Relaxed surfaces of Hf3TiC4 (Pm-3m)

Miller indices refer to the conventional cell with roughly a = 4.6 Å. A slab's termination, or an adsorbate's site, needn't be the most stable one. Unless it was free, the lattice is the bulk crystal's, which may come from another functional.

A (100) slab (8 C, 6 Hf and 2 Ti atoms), relaxed in r2SCAN with the first 8 atoms held:
16
Lattice="4.5754 0 0 0 4.5754 0 0 0 21.8631" pbc="T T F"
C 2.288 0 6.252
C 0 2.288 6.252
Hf 2.288 2.288 6.275
Ti 0 0 6.419
C 0 0 8.538
Hf 2.288 0 8.538
Hf 0 2.288 8.538
C 2.288 2.288 8.538
Ti 0 0 10.82
C 2.288 0 10.826
C 0 2.288 10.826
Hf 2.288 2.288 10.794
C 0 0 13.014
Hf 2.288 0 13.025
Hf 0 2.288 13.025
C 2.288 2.288 13.157

A (100) slab with CO added as an adsorbate (17 C, 12 Hf, 1 O and 4 Ti atoms), relaxed in r2SCAN with the first 16 atoms held:
34
Lattice="4.5754 4.5754 0 -4.5754 4.5754 0 0 0 21.8631" pbc="T T F"
C -2.288 2.288 6.204
C 2.288 2.288 6.204
C 0 0 6.338
Hf 0 2.288 6.332
Hf -2.288 4.575 6.332
C 0 4.575 6.338
Hf 2.288 4.575 6.332
Hf 0 6.863 6.332
Ti 0 0 8.538
Hf -2.288 2.288 8.538
C 0 2.288 8.538
Hf 2.288 2.288 8.538
C -2.288 4.575 8.538
Ti 0 4.575 8.538
C 2.288 4.575 8.538
C 0 6.863 8.538
Hf 0 2.289 10.801
Hf -2.288 4.575 10.778
Hf 2.287 4.575 10.757
Hf 0 6.864 10.801
C 0.001 0.001 10.86
C -2.288 2.3 10.856
C -0.001 4.577 10.862
C -2.288 6.851 10.856
Ti 0.121 4.591 12.929
Ti 4.454 4.592 12.928
Hf 2.288 2.356 13.048
Hf 2.287 6.794 13.049
C -0.001 2.26 13.114
C 2.289 4.576 13.09
C 0.001 6.837 13.113
C -2.285 4.571 13.26
C -2.294 4.567 14.573
O -2.3 4.559 15.751

A (100) slab with CO added as an adsorbate (17 C, 12 Hf, 1 O and 4 Ti atoms), relaxed in r2SCAN with the first 16 atoms held:
34
Lattice="4.5754 4.5754 0 -4.5754 4.5754 0 0 0 21.8631" pbc="T T F"
Hf -2.288 2.288 6.275
C 0 2.288 6.252
Hf 2.288 2.288 6.275
C -2.288 4.575 6.252
C 2.288 4.575 6.252
C 0 6.863 6.252
Ti 0 0 6.419
Ti 0 4.575 6.419
C 0 0 8.538
C -2.288 2.288 8.538
Hf 0 2.288 8.538
C 2.288 2.288 8.538
Hf -2.288 4.575 8.538
C 0 4.575 8.538
Hf 2.288 4.575 8.538
Hf 0 6.863 8.538
Ti 0 0 10.686
Hf -2.288 2.288 10.789
C 0 2.269 10.844
Hf 2.287 2.288 10.789
C -2.307 4.576 10.844
Ti 0 4.576 10.756
C 2.307 4.576 10.844
C 0 6.882 10.844
Hf 0 2.356 13.018
Hf -2.22 4.576 13.018
Hf 2.219 4.576 13.018
Hf 0 6.795 13.018
C -2.289 2.288 13.136
C 2.287 2.288 13.136
C -0.001 4.576 13.072
C -0.001 0 13.435
C 4.572 4.576 14.75
O 4.568 4.577 15.926
